Relaxed structures from a DFT study of an O vacancy near the interface of amorphous SiO2 on amorphous InGaZnO4 (model 2)

They can include metastable forms and reference structures, such as a clean host or a free molecule. Learned potentials proposed many of the starting structures, and made any amorphous part.

A periodic cell (Ga20In20O149Si35Zn20), relaxed in r2SCAN:
244
Lattice="11 0 0 0 11 0 0 0 26.7144" pbc="T T T"
O 3.544 9.08 0.141
In 10.973 9.055 0.117
Zn 9.056 1.218 0.235
O 7.011 1.561 0.302
Zn 10.681 3.6 0.659
O 6.761 6.758 0.716
O 6.758 9.358 0.946
Zn 5.96 0.109 0.953
O 9.724 10.606 0.996
Ga 2.581 10.559 1.098
Zn 2.679 7.605 1.238
O 9.851 7.957 1.519
Zn 2.329 2.613 1.711
O 3.979 6.279 1.685
O 4.274 0.07 1.78
O 9.505 2.441 1.792
O 1.486 9.222 1.809
O 0.978 4.146 2.039
O 8.96 5.258 2.049
O 1.647 0.893 2.154
Zn 10.711 6.449 2.239
In 8.484 9.281 2.307
Zn 10.572 0.762 2.443
In 5.741 6.688 2.583
In 7.993 3.385 2.854
O 1.477 6.843 2.921
O 3.503 3.371 2.969
In 2.861 5.305 3.205
O 6.586 2.021 3.452
O 7.447 7.667 3.463
Ga 4.559 10.273 3.452
Ga 1.593 8.594 3.618
O 8.912 10.885 3.56
O 6.766 5.078 3.668
O 3.512 8.779 3.72
Ga 8.491 6.053 3.764
O 6.357 10.194 3.769
In 0.143 3.645 3.879
Zn 4.778 2.421 4.018
Zn 1.919 0.819 4.239
O 0.174 1.654 4.241
O 4.452 6.288 4.416
O 10.08 6.689 4.406
O 3.857 0.641 4.483
Ga 7.33 0.659 4.505
O 9.217 4.059 4.478
O 0.895 10.025 4.605
O 1.579 4.678 5.117
Zn 6.858 8.686 5.137
Zn 10.083 0.129 5.151
Ga 5.735 5.165 5.341
Ga 3.699 7.741 5.452
O 1.77 7.79 5.539
O 4.572 3.665 5.605
O 8.631 1.366 5.69
O 5.015 9.027 5.98
In 0.222 6.351 6.136
O 6.637 6.745 6.145
O 8.293 9.577 6.099
Ga 2.783 3.636 6.166
O 6.175 0.957 6.251
O 2.379 1.815 6.297
O 7.048 4.232 6.412
Ga 1.075 9.486 6.449
In 4.283 0.089 6.509
In 9.05 3.259 6.478
O 10.983 10.983 6.926
O 3.956 6.68 7.018
O 9.55 5.322 7.168
Zn 7.865 0.404 7.323
Zn 6.151 2.7 7.263
Ga 7.731 5.804 7.33
O 2.673 9.895 7.257
Ga 0.902 1.482 7.421
O 10.914 3.03 7.445
O 10.851 8.326 7.435
Zn 5.545 7.749 7.499
Ga 9.032 8.845 7.579
O 2.804 4.124 7.927
O 8.035 2.281 8.161
O 1.063 6.106 8.185
Ga 2.966 5.971 8.367
O 8.187 7.415 8.371
O 4.418 0.62 8.584
Zn 0.043 4.501 8.718
O 8.365 10.132 8.792
Zn 3.339 2.496 8.868
O 5.4 3.064 9
O 1.671 1.413 9.096
O 7.191 5.24 9.072
O 5.402 8.733 9.064
Ga 0.652 7.818 9.219
In 3.529 9.719 9.165
O 2.568 7.749 9.541
Ga 8.597 2.7 9.84
O 4.178 5.769 9.802
Ga 8.715 6.167 9.814
Ga 5.651 4.644 9.917
O 0.491 9.573 10.024
Zn 9.822 10.57 10.031
O 9.957 1.503 10.178
O 9.487 4.38 10.172
O 10.328 7.062 10.235
In 7.03 8.936 10.296
In 5.28 1.338 10.42
Ga 0.691 1.981 10.518
O 3.688 2.629 10.845
O 1.038 3.809 10.813
O 7.345 2.144 11.115
Ga 3.704 7.081 11.123
O 3.487 10.586 11.055
O 7.881 7.113 11.179
O 6.089 10.617 11.306
O 8.722 9.729 11.526
Ga 2.735 3.905 11.647
In 1.565 10.106 11.728
O 5.9 4.731 11.75
Zn 10.57 4.661 11.919
O 5.305 7.859 11.869
O 0.914 1.094 12.098
O 2.986 5.673 12.223
In 9.66 7.938 12.244
O 2.705 8.256 12.269
In 7.62 0.382 12.451
Zn 6.917 3.381 12.678
In 4.397 9.64 12.749
In 6.691 6.404 12.766
O 10.777 6.29 12.851
Zn 1.473 7.018 13.144
O 0.3 9.062 13.279
O 2.593 3.4 13.418
O 6.176 1.83 13.494
O 8.087 4.728 13.521
O 10.348 3.455 13.608
O 8.998 0.721 13.842
O 8.167 7.572 13.828
O 2.448 10.477 13.79
In 0.957 2.087 13.892
In 3.482 5.052 14.247
O 5.621 10.46 14.181
O 5.29 6.195 14.406
Si 1.141 9.839 14.467
Si 9.177 4.089 14.57
Si 5.618 0.972 14.761
O 0.177 0.053 14.994
O 2.175 6.474 15.048
Si 9.535 10.978 15.138
O 4.161 1.5 15.251
O 8.962 9.495 15.331
O 8.296 3.019 15.417
Si 8.169 8.101 15.355
O 4.029 8.212 15.597
O 1.647 2.445 15.739
O 9.851 5.007 15.748
Si 5.304 7.215 15.701
O 1.434 8.886 15.731
O 6.603 8.131 15.8
O 6.613 1.127 16.047
Si 2.521 7.736 16.021
Si 3.17 2.387 16.149
O 3.884 3.96 16.143
O 9.209 0.788 16.489
Si 7.995 1.849 16.484
O 8.879 7.236 16.501
O 5.098 6.2 16.949
Si 9.388 5.825 17.073
Si 4.645 4.725 17.418
O 2.538 7.462 17.597
O 3.181 1.942 17.691
O 5.903 3.861 17.86
O 8.206 5.066 17.877
O 7.984 2.417 17.993
O 10.538 6.141 18.166
O 0.762 0.772 18.41
Si 7.393 3.821 18.502
O 3.609 4.821 18.627
Si 2.035 1.75 18.81
Si 2.569 7.895 19.155
O 1.413 3.162 19.288
O 9.85 9.78 19.258
O 2.98 9.438 19.379
Si 10.861 0.04 19.559
Si 10.85 6.536 19.714
O 1.127 7.516 19.752
O 2.896 1.038 19.994
O 3.647 7.038 19.981
O 7.375 3.847 20.11
Si 3.791 5.446 20.12
O 9.964 1.14 20.367
O 9.696 7.426 20.442
O 0.128 5.141 20.512
Si 2.557 10.541 20.501
Si 9.299 8.99 20.615
O 0.962 10.453 20.605
Si 1.266 3.99 20.672
O 5.261 5.225 20.663
O 2.662 4.745 21.028
O 7.713 9.052 20.986
Si 6.51 4.48 21.329
Si 9.422 0.595 21.805
O 0.998 2.887 21.819
O 9.84 9.981 21.843
O 7.799 0.553 21.897
O 3.183 10.305 21.945
O 7.377 5.573 22.107
Si 7.271 10.029 22.24
O 5.907 3.319 22.274
O 5.681 9.903 22.312
O 10.06 1.515 22.964
Si 4.384 10.586 22.969
O 4.699 1.152 23.163
Si 0.459 2.303 23.214
O 9.528 4.997 23.424
Si 8.202 5.946 23.448
O 8.832 7.444 23.37
Si 5.253 2.606 23.545
O 7.866 9.76 23.732
O 1.412 1.291 24.065
O 3.967 3.406 24.177
O 0.409 3.528 24.247
O 0.836 6.041 24.355
Si 8.892 8.688 24.417
O 3.986 9.939 24.386
Si 10.673 4.92 24.537
O 6.392 2.539 24.708
O 7.34 5.7 24.76
O 3.141 7.416 24.795
O 10.332 9.2 24.872
Si 2.005 6.423 25.408
Si 4.024 8.663 25.377
O 5.58 8.22 25.491
Si 1.249 1.335 25.692
Si 3.501 3.602 25.711
O 8.194 8.205 25.813
O 2.757 5.02 25.892
O 10.046 4.892 26.055
O 10.841 1.905 26.257
O 2.441 2.43 26.278
Si 6.415 2.932 26.292
O 1.576 10.87 26.272
O 4.836 3.324 26.648
Si 6.78 8.132 26.553
In 7.925 5.114 26.66
O 1.279 7.156 26.651

A periodic cell (Ga20In20O149Si35Zn20, charge +1, net moment 1 μB), relaxed in r2SCAN:
244
Lattice="11 0 0 0 11 0 0 0 26.7144" pbc="T T T"
O 7.181 2.005 0.094
In 0.053 9.099 0.062
O 3.401 9.143 0.111
Zn 9.123 1.296 0.237
In 8.771 6.352 0.308
Zn 10.743 3.665 0.73
O 6.908 7.3 0.752
O 9.767 10.615 0.954
O 6.638 9.873 1.117
Ga 2.58 10.612 1.126
Zn 2.682 7.615 1.236
Zn 6.094 0.821 1.368
O 9.785 7.891 1.352
O 4.061 6.349 1.645
O 4.283 0.2 1.766
O 9.533 2.498 1.811
Zn 2.399 2.63 1.757
O 1.445 9.259 1.823
O 1.072 4.159 2.088
O 9.037 5.359 2.128
O 1.649 0.937 2.156
In 8.436 9.385 2.306
Zn 10.609 0.808 2.463
Zn 10.773 6.667 2.547
In 5.79 6.788 2.596
In 7.999 3.441 2.837
O 3.729 3.453 2.784
O 1.598 6.924 2.94
O 6.577 1.899 3.163
In 2.95 5.32 3.177
Ga 4.609 10.35 3.408
O 7.533 7.723 3.484
O 8.966 10.945 3.543
O 6.785 5.119 3.658
Ga 1.697 8.686 3.66
O 3.591 8.848 3.697
In 0.173 3.708 3.923
Ga 8.504 6.067 3.916
O 6.387 10.223 3.853
Zn 4.793 2.448 4.008
Zn 1.946 0.884 4.316
O 0.197 1.712 4.253
O 4.495 6.355 4.403
O 3.897 0.692 4.486
Ga 7.348 0.704 4.511
O 9.211 4.159 4.473
O 10.121 6.791 4.452
O 0.949 10.094 4.632
O 1.648 4.739 5.105
Zn 10.102 0.198 5.175
Zn 6.901 8.735 5.193
Ga 5.741 5.221 5.36
O 4.583 3.709 5.542
Ga 3.754 7.781 5.477
O 8.644 1.48 5.632
O 1.835 7.859 5.555
O 5.046 9.065 6.031
O 6.692 6.807 6.125
O 8.347 9.67 6.122
O 6.207 1.045 6.215
Ga 2.816 3.685 6.18
In 0.287 6.409 6.2
O 2.389 1.866 6.283
O 7.051 4.291 6.427
In 4.335 0.124 6.521
In 9.088 3.34 6.508
Ga 1.107 9.554 6.484
O 10.998 0.051 6.939
O 4.03 6.677 7.016
O 9.567 5.394 7.136
Zn 7.916 0.464 7.32
Zn 6.203 2.746 7.308
Ga 7.757 5.869 7.348
O 2.702 9.97 7.284
Ga 0.93 1.544 7.441
O 10.959 3.106 7.464
Zn 5.583 7.787 7.543
O 10.895 8.377 7.453
Ga 9.07 8.906 7.609
O 2.861 4.164 7.939
O 8.085 2.323 8.162
O 1.109 6.14 8.221
Ga 3.019 6.019 8.387
O 8.208 7.475 8.384
O 4.478 0.662 8.595
Zn 0.148 4.512 8.815
O 8.396 10.191 8.813
Zn 3.393 2.537 8.886
O 5.447 3.101 9.035
O 1.716 1.466 9.104
O 7.226 5.291 9.084
O 5.428 8.773 9.107
In 3.555 9.776 9.195
Ga 0.695 7.871 9.253
O 2.612 7.793 9.544
O 4.229 5.822 9.815
Ga 8.747 6.215 9.838
Ga 8.631 2.735 9.86
Ga 5.692 4.689 9.942
O 0.544 9.631 10.039
Zn 9.857 10.604 10.06
O 9.996 1.541 10.18
O 9.511 4.419 10.192
O 10.349 7.127 10.245
In 7.057 8.979 10.338
In 5.303 1.364 10.464
Ga 0.731 2.006 10.536
O 1.056 3.85 10.803
O 3.713 2.67 10.864
O 7.38 2.172 11.134
Ga 3.75 7.125 11.145
O 3.519 10.645 11.088
O 7.906 7.147 11.213
O 6.12 10.651 11.368
O 8.756 9.771 11.553
Ga 2.752 3.946 11.658
O 5.922 4.772 11.775
In 1.593 10.144 11.769
O 5.336 7.897 11.919
Zn 10.568 4.67 11.954
O 0.935 1.134 12.123
O 3.022 5.709 12.23
In 9.678 7.971 12.283
O 2.732 8.3 12.276
In 7.671 0.427 12.486
Zn 6.914 3.405 12.694
O 10.795 6.313 12.85
In 6.715 6.436 12.812
In 4.429 9.687 12.786
Zn 1.5 7.031 13.116
O 0.307 9.099 13.304
O 2.588 3.438 13.426
O 6.22 1.849 13.537
O 8.084 4.74 13.548
O 10.341 3.462 13.631
O 2.444 10.51 13.835
O 9.015 0.762 13.912
In 0.968 2.111 13.926
O 8.189 7.604 13.879
In 3.511 5.063 14.264
O 5.612 10.494 14.259
O 5.309 6.205 14.462
Si 1.137 9.861 14.509
Si 9.169 4.098 14.594
Si 5.639 1.014 14.813
O 2.173 6.481 14.996
O 0.18 0.069 15.067
Si 9.536 0.018 15.215
O 4.181 1.581 15.264
Si 8.176 8.134 15.407
O 8.943 9.541 15.4
O 8.3 3.058 15.491
O 9.842 5.043 15.744
O 4.017 8.2 15.67
O 1.659 2.494 15.767
Si 5.31 7.225 15.761
O 6.608 8.143 15.849
O 1.432 8.882 15.756
Si 2.496 7.705 16.012
O 6.609 1.187 16.122
Si 3.18 2.428 16.186
O 3.878 4.007 16.223
O 9.203 0.834 16.567
Si 7.993 1.902 16.573
O 8.902 7.274 16.554
O 5.119 6.223 17.024
Si 9.391 5.838 17.076
Si 4.652 4.756 17.495
O 2.443 7.299 17.564
O 3.189 1.935 17.714
O 8.208 5.117 17.923
O 5.907 3.893 17.957
O 7.988 2.484 18.093
O 10.588 6.057 18.139
O 0.718 0.848 18.446
Si 7.396 3.898 18.591
O 3.662 4.834 18.746
Si 2.053 1.746 18.839
Si 2.475 7.844 19.08
O 2.773 9.426 19.136
O 9.918 9.726 19.12
O 1.49 3.173 19.338
Si 10.815 0.042 19.535
Si 10.821 6.458 19.689
O 1.075 7.461 19.773
O 2.909 0.958 19.985
O 3.597 7.109 19.973
O 7.354 4.047 20.22
Si 3.771 5.531 20.209
O 9.604 7.336 20.328
O 9.786 0.997 20.387
Si 9.276 8.919 20.408
Si 2.5 10.444 20.376
O 0.086 5.09 20.537
O 7.658 9.073 20.64
O 0.916 10.505 20.614
Si 1.275 3.993 20.71
O 5.222 5.408 20.871
O 2.629 4.811 21.1
Si 6.339 4.413 21.436
O 9.833 9.769 21.723
O 3.208 9.899 21.698
Si 9.408 0.366 21.847
O 0.978 2.859 21.827
O 5.61 3.08 21.973
Si 7.26 9.665 22.115
O 7.827 0.209 22.224
O 5.689 9.666 22.396
O 6.997 5.166 22.73
O 4.388 0.947 22.766
Si 4.283 10.346 22.795
O 10.108 1.309 22.957
Si 0.419 2.244 23.198
Si 4.977 2.338 23.247
O 7.959 8.688 23.214
O 9.41 5.146 23.572
O 3.813 3.228 23.987
O 1.422 1.331 24.091
Si 7.884 5.286 24.057
O 0.182 3.486 24.185
O 0.914 5.978 24.265
O 3.787 9.902 24.259
O 6.147 2.101 24.359
Si 10.694 4.959 24.54
Si 8.619 8.294 24.61
O 3.196 7.387 24.789
O 7.976 6.727 24.887
O 10.167 8.338 24.974
O 7.387 4.252 25.246
Si 2.046 6.392 25.362
Si 3.918 8.734 25.362
Si 3.534 3.563 25.553
O 5.499 8.475 25.576
Si 1.293 1.375 25.717
Si 6.455 2.958 25.695
O 2.787 4.968 25.776
O 7.933 9.14 25.808
O 10.18 5.014 26.105
O 10.922 1.998 26.306
O 2.562 2.39 26.258
O 5.007 3.48 26.281
O 1.507 10.872 26.272
O 1.321 7.136 26.602
Si 6.635 8.725 26.676

A periodic cell (Ga20In20O149Si35Zn20, charge +2), relaxed in r2SCAN:
244
Lattice="11 0 0 0 11 0 0 0 26.7144" pbc="T T T"
Zn 9.835 1.085 0.118
In 0.022 8.943 0.125
O 3.461 9 0.162
In 8.547 6.069 0.319
O 7.404 4.044 0.407
Zn 10.764 3.709 0.69
O 6.671 6.997 0.843
O 6.878 9.649 0.867
O 9.85 10.469 1.005
Zn 2.632 7.507 1.214
Ga 2.608 10.521 1.15
O 9.692 7.722 1.346
O 9.558 2.353 1.638
Zn 2.409 2.532 1.721
O 3.912 6.199 1.692
Zn 6.157 0.211 1.808
O 1.434 9.183 1.816
O 4.271 10.933 1.907
O 1.056 4.045 2.115
O 1.658 0.856 2.211
O 9.133 5.253 2.175
In 8.465 9.158 2.326
In 7.91 3.374 2.459
Zn 10.675 6.533 2.548
Zn 10.577 0.697 2.56
In 5.662 6.57 2.639
O 3.706 3.339 2.808
O 1.481 6.816 2.921
O 6.614 1.762 3.076
In 2.819 5.18 3.189
O 7.463 7.547 3.481
O 8.926 10.776 3.521
O 6.732 4.94 3.601
Ga 4.495 10.124 3.591
Ga 1.604 8.548 3.65
O 3.497 8.621 3.721
O 6.357 10.15 3.685
In 0.071 3.574 3.895
Ga 8.452 5.845 3.93
Zn 4.778 2.296 3.97
Zn 1.899 0.795 4.33
O 0.117 1.587 4.28
O 9.096 3.943 4.381
O 4.422 6.165 4.429
O 3.864 0.566 4.54
Ga 7.351 0.6 4.501
O 10.03 6.64 4.484
O 0.9 9.969 4.628
O 1.581 4.593 5.062
Zn 6.912 8.562 5.152
Zn 10.051 10.987 5.201
Ga 5.705 5.039 5.327
O 4.555 3.529 5.544
Ga 3.689 7.635 5.473
O 1.761 7.716 5.553
O 8.64 1.303 5.652
O 5.039 8.964 5.881
O 8.35 9.517 6.046
Ga 2.767 3.557 6.144
O 6.634 6.654 6.084
O 6.197 0.913 6.164
O 2.31 1.754 6.245
In 0.215 6.304 6.211
O 7.017 4.153 6.39
In 9.039 3.207 6.452
Ga 1.09 9.427 6.487
In 4.327 0.015 6.551
O 10.985 10.916 6.947
O 3.981 6.625 7.032
O 9.511 5.258 7.071
O 2.713 9.807 7.248
Zn 7.887 0.37 7.334
Zn 6.152 2.632 7.293
Ga 7.712 5.739 7.314
Ga 0.869 1.444 7.426
O 10.906 3.007 7.424
O 10.857 8.265 7.442
Zn 5.571 7.694 7.483
Ga 9.033 8.792 7.578
O 2.822 4.078 7.886
O 8.03 2.233 8.135
O 1.057 6.032 8.211
O 8.168 7.351 8.315
Ga 2.965 5.924 8.376
O 4.429 0.591 8.574
Zn 0.104 4.397 8.804
O 8.361 10.083 8.76
Zn 3.338 2.468 8.87
O 5.389 3.023 9.003
O 7.174 5.189 9.046
O 5.42 8.75 8.992
O 1.675 1.387 9.076
In 3.526 9.681 9.189
Ga 0.648 7.782 9.25
O 2.561 7.707 9.534
Ga 8.586 2.655 9.833
O 4.167 5.73 9.803
Ga 8.69 6.127 9.803
Ga 5.641 4.607 9.921
O 0.483 9.543 10.023
Zn 9.796 10.527 10.04
O 9.963 1.463 10.108
O 9.47 4.341 10.152
O 10.29 7.038 10.213
In 6.973 8.896 10.333
In 5.257 1.318 10.457
Ga 0.689 1.933 10.51
O 3.66 2.609 10.837
O 1.018 3.782 10.76
O 7.338 2.107 11.103
Ga 3.684 7.045 11.136
O 3.47 10.569 11.056
O 7.852 7.075 11.157
O 6.061 10.591 11.307
O 8.688 9.699 11.515
Ga 2.709 3.887 11.644
O 5.896 4.699 11.741
In 1.545 10.081 11.737
O 5.295 7.852 11.83
Zn 10.546 4.631 11.918
O 0.889 1.07 12.094
O 2.962 5.65 12.22
In 9.633 7.911 12.239
O 2.694 8.233 12.27
In 7.578 0.341 12.479
Zn 6.929 3.36 12.675
O 10.769 6.273 12.819
In 6.671 6.375 12.765
In 4.364 9.614 12.776
Zn 1.446 7.019 13.178
O 0.282 9.034 13.28
O 2.547 3.388 13.405
O 6.139 1.826 13.47
O 8.083 4.726 13.498
O 10.334 3.452 13.598
O 8.989 0.747 13.816
O 8.138 7.565 13.805
O 2.425 10.454 13.787
In 0.921 2.068 13.893
O 5.631 10.458 14.161
In 3.436 5.036 14.257
O 5.247 6.195 14.376
Si 1.113 9.826 14.471
Si 9.169 4.099 14.562
Si 5.597 0.973 14.751
O 0.15 0.049 14.977
O 2.151 6.473 15.072
Si 9.504 10.992 15.119
O 4.127 1.471 15.231
Si 8.14 8.11 15.329
O 8.905 9.518 15.281
O 8.28 3.037 15.41
O 4.003 8.219 15.574
O 1.623 2.442 15.73
O 9.846 5.028 15.729
Si 5.272 7.211 15.677
O 1.402 8.883 15.739
O 6.577 8.116 15.777
O 6.588 1.154 16.034
Si 2.502 7.747 16.036
Si 3.148 2.368 16.133
O 3.879 3.934 16.127
O 9.182 0.798 16.472
Si 7.975 1.867 16.476
O 8.881 7.268 16.47
O 5.057 6.194 16.92
Si 9.382 5.857 17.048
Si 4.619 4.721 17.402
O 2.541 7.52 17.619
O 3.15 1.922 17.674
O 8.191 5.098 17.84
O 5.882 3.886 17.888
O 7.969 2.443 17.985
O 10.518 6.184 18.157
O 0.716 0.776 18.444
Si 7.391 3.858 18.48
O 3.562 4.824 18.595
Si 1.997 1.764 18.789
O 1.366 3.186 19.233
Si 2.568 7.916 19.186
O 9.842 9.794 19.322
O 2.993 9.449 19.464
Si 10.855 0.051 19.62
Si 10.829 6.552 19.709
O 1.121 7.515 19.772
O 2.865 1.087 19.985
O 3.65 7.03 19.984
O 7.41 3.924 20.097
Si 3.739 5.433 20.092
O 9.964 1.116 20.484
O 0.064 5.142 20.498
O 9.678 7.423 20.476
Si 2.565 10.598 20.532
Si 1.213 4 20.619
O 5.185 5.128 20.666
Si 9.299 8.988 20.659
O 0.97 10.473 20.659
O 2.593 4.764 20.998
O 7.713 9.07 21.051
Si 6.436 4.38 21.296
O 0.96 2.882 21.759
Si 9.502 0.538 21.934
O 9.866 9.911 21.933
O 3.213 10.485 21.985
O 7.88 0.538 22.096
O 5.927 3.12 22.166
O 7.133 5.444 22.292
Si 7.271 10.027 22.308
O 5.68 9.954 22.37
Si 4.396 10.647 23.042
O 10.227 1.406 23.097
Si 0.561 2.335 23.204
O 4.82 1.143 23.46
Si 5.303 2.652 23.563
O 9.329 4.805 23.557
Si 8.024 5.744 23.568
O 8.64 7.226 23.572
O 7.814 9.636 23.805
O 1.677 1.474 24.03
O 3.998 3.544 24.012
O 0.441 3.621 24.166
O 0.632 6.208 24.202
O 3.906 9.966 24.408
Si 10.634 4.952 24.49
Si 8.813 8.568 24.472
O 3.062 7.486 24.697
O 6.428 2.876 24.757
O 10.256 9.047 24.924
O 7.192 5.424 24.988
Si 1.855 6.541 25.227
Si 3.938 8.696 25.374
Si 3.559 3.916 25.527
O 5.516 8.29 25.511
O 2.486 5.093 25.647
Si 1.661 1.5 25.654
Si 6.482 4.135 25.799
O 8.09 8.055 25.883
O 10.137 5.015 26.068
O 0.27 2.127 26.246
O 2.844 2.572 26.246
O 1.839 0.032 26.255
O 4.936 4.347 26.274
O 1.221 7.201 26.56
Si 6.656 8.338 26.623

A periodic cell (Ga20In20O149Si35Zn20), relaxed in r2SCAN:
244
Lattice="11 0 0 0 11 0 0 0 26.7144" pbc="T T T"
O 6.995 1.384 0.109
In 8.68 6.118 0.114
In 0.041 9.045 0.052
Zn 9.033 1.1 0.201
O 3.519 9.038 0.152
Zn 10.681 3.488 0.619
O 6.734 6.867 0.734
O 6.755 9.445 0.936
Zn 5.888 0.163 0.996
O 9.734 10.483 0.986
Ga 2.543 10.518 1.121
Zn 2.661 7.545 1.243
O 9.745 7.733 1.238
O 9.455 2.392 1.74
Zn 2.311 2.552 1.738
O 3.964 6.231 1.691
O 4.223 0.035 1.806
O 1.432 9.167 1.812
O 0.974 4.069 2.015
O 9.034 5.266 2.039
O 1.598 0.84 2.149
In 7.636 3.455 2.164
In 8.47 9.204 2.272
Zn 10.523 0.732 2.448
Zn 10.711 6.538 2.421
In 5.723 6.67 2.594
O 1.507 6.839 2.933
O 3.51 3.318 2.958
In 2.838 5.237 3.205
O 6.579 2.002 3.305
O 7.491 7.612 3.442
Ga 4.57 10.263 3.483
O 8.946 10.806 3.518
O 6.713 5.039 3.603
Ga 1.634 8.594 3.647
O 3.534 8.757 3.705
In 10.989 3.601 3.779
Ga 8.478 5.859 3.827
O 6.377 10.194 3.753
Zn 4.812 2.392 4.006
O 0.132 1.631 4.231
Zn 1.898 0.84 4.271
Ga 7.375 0.706 4.371
O 9.127 4.094 4.435
O 4.426 6.263 4.419
O 10.054 6.709 4.374
O 3.843 0.627 4.491
O 0.907 10.015 4.618
O 1.517 4.64 5.063
Zn 6.897 8.674 5.105
Zn 10.066 0.082 5.158
Ga 5.72 5.133 5.311
Ga 3.713 7.721 5.459
O 1.781 7.777 5.536
O 8.612 1.342 5.632
O 4.544 3.646 5.572
O 5.03 9.023 5.951
Ga 2.744 3.62 6.118
In 0.234 6.325 6.096
O 6.641 6.74 6.106
O 8.324 9.567 6.082
O 6.153 0.987 6.233
O 2.332 1.804 6.267
In 9.006 3.253 6.398
O 7.016 4.237 6.412
In 4.292 0.085 6.513
Ga 1.078 9.485 6.465
O 10.974 10.976 6.933
O 3.967 6.692 7.039
O 9.536 5.333 7.126
Zn 7.831 0.392 7.266
Zn 6.131 2.695 7.269
Ga 7.715 5.808 7.319
O 2.685 9.879 7.255
Ga 0.866 1.498 7.412
O 10.861 3.031 7.405
O 10.858 8.321 7.435
Zn 5.566 7.762 7.481
Ga 9.041 8.845 7.576
O 2.803 4.117 7.879
O 8.031 2.28 8.122
O 1.056 6.099 8.17
Ga 2.958 5.952 8.358
O 8.177 7.42 8.359
O 4.397 0.628 8.588
Zn 10.954 4.528 8.644
O 8.357 10.141 8.771
Zn 3.323 2.514 8.863
O 5.391 3.072 9.006
O 5.406 8.748 9.048
O 1.645 1.451 9.084
O 7.171 5.258 9.066
Ga 0.648 7.817 9.218
In 3.525 9.717 9.171
O 2.558 7.751 9.55
Ga 8.588 2.705 9.802
O 4.138 5.749 9.819
Ga 8.693 6.184 9.815
Ga 5.637 4.655 9.921
O 0.488 9.578 10.028
Zn 9.824 10.585 10.001
O 9.478 4.393 10.145
O 9.948 1.517 10.17
O 10.312 7.073 10.23
In 7.028 8.962 10.285
In 5.262 1.349 10.422
Ga 0.68 2.007 10.523
O 3.671 2.643 10.845
O 1.034 3.819 10.858
O 7.345 2.166 11.097
Ga 3.679 7.09 11.131
O 3.479 10.597 11.058
O 7.869 7.136 11.182
O 6.088 10.634 11.308
O 8.726 9.752 11.512
Ga 2.736 3.924 11.667
In 1.553 10.122 11.737
O 5.903 4.753 11.752
Zn 10.571 4.686 11.913
O 5.285 7.871 11.866
O 0.899 1.109 12.102
O 2.973 5.696 12.249
In 9.652 7.961 12.243
O 2.692 8.277 12.282
In 7.635 0.412 12.429
Zn 6.926 3.403 12.669
In 6.679 6.43 12.775
In 4.391 9.657 12.754
O 10.768 6.314 12.853
Zn 1.456 7.054 13.178
O 0.293 9.076 13.304
O 2.612 3.421 13.44
O 6.198 1.846 13.487
O 8.077 4.746 13.546
O 10.339 3.473 13.619
O 8.16 7.599 13.836
O 2.435 10.505 13.8
O 8.97 0.723 13.867
In 0.959 2.113 13.893
O 5.602 10.485 14.191
In 3.466 5.093 14.272
O 5.28 6.234 14.421
Si 1.132 9.868 14.486
Si 9.176 4.109 14.588
Si 5.622 1.002 14.756
O 0.166 0.084 15.008
O 2.168 6.513 15.096
O 4.166 1.553 15.224
Si 9.523 10.992 15.162
Si 8.166 8.116 15.368
O 8.982 9.497 15.367
O 8.304 3.047 15.459
O 4.024 8.252 15.623
O 1.649 2.49 15.74
Si 5.299 7.254 15.716
O 9.863 5.028 15.762
O 6.598 8.17 15.807
O 1.432 8.927 15.76
O 6.6 1.164 16.057
Si 3.178 2.428 16.135
Si 2.519 7.782 16.064
O 3.897 3.999 16.169
O 9.189 0.8 16.513
Si 7.984 1.872 16.515
O 8.842 7.228 16.519
O 5.095 6.242 16.968
Si 9.412 5.842 17.093
Si 4.669 4.76 17.441
O 2.556 7.539 17.649
O 3.191 1.955 17.667
O 5.946 3.924 17.88
O 7.969 2.425 18.035
O 8.284 5.062 17.955
O 10.583 6.2 18.155
O 0.772 0.779 18.408
Si 7.418 3.843 18.557
O 3.662 4.83 18.676
Si 2.041 1.775 18.78
Si 2.595 7.921 19.222
O 1.413 3.188 19.253
O 9.899 9.771 19.262
O 3.015 9.454 19.502
Si 10.88 0.054 19.567
Si 10.871 6.549 19.72
O 1.151 7.526 19.809
O 2.916 1.092 19.963
O 3.674 7.04 20.024
O 7.371 3.889 20.171
Si 3.811 5.447 20.177
O 9.939 1.134 20.35
O 9.7 7.424 20.446
O 0.125 5.138 20.498
Si 2.583 10.626 20.547
Si 9.307 8.99 20.605
O 0.983 10.529 20.647
Si 1.264 3.986 20.655
O 5.253 5.223 20.801
O 2.649 4.743 21.041
O 7.712 9.055 20.961
Si 6.488 4.417 21.431
Si 9.41 0.59 21.793
O 0.996 2.853 21.779
O 9.836 9.976 21.84
O 7.788 0.544 21.892
O 3.217 10.551 22.002
Si 7.25 10.021 22.215
O 5.878 3.187 22.282
O 5.658 9.893 22.315
O 7.303 5.406 22.39
O 10.056 1.51 22.947
Si 4.423 10.624 23.05
Si 0.486 2.249 23.18
O 9.647 4.97 23.415
O 8.772 7.371 23.413
O 4.93 1.086 23.498
Si 8.275 5.829 23.609
Si 5.339 2.63 23.684
O 7.849 9.733 23.704
O 1.402 1.196 24.027
O 3.967 3.365 24.212
O 0.511 3.464 24.23
O 0.971 6 24.256
Si 8.859 8.663 24.385
O 3.885 9.894 24.375
Si 10.822 4.88 24.497
O 6.479 2.88 24.825
O 3.226 7.335 24.801
O 10.308 9.132 24.839
O 7.69 5.592 25.077
Si 2.065 6.368 25.392
Si 3.992 8.648 25.379
O 5.574 8.297 25.45
Si 1.217 1.257 25.654
Si 3.466 3.521 25.741
O 8.141 8.218 25.811
O 2.751 4.957 25.933
O 10.317 4.921 26.056
O 10.787 1.803 26.184
O 2.38 2.354 26.258
O 1.545 10.794 26.262
Si 6.392 2.919 26.471
O 1.305 7.16 26.58
Si 6.702 8.229 26.567
O 4.756 3.18 26.71
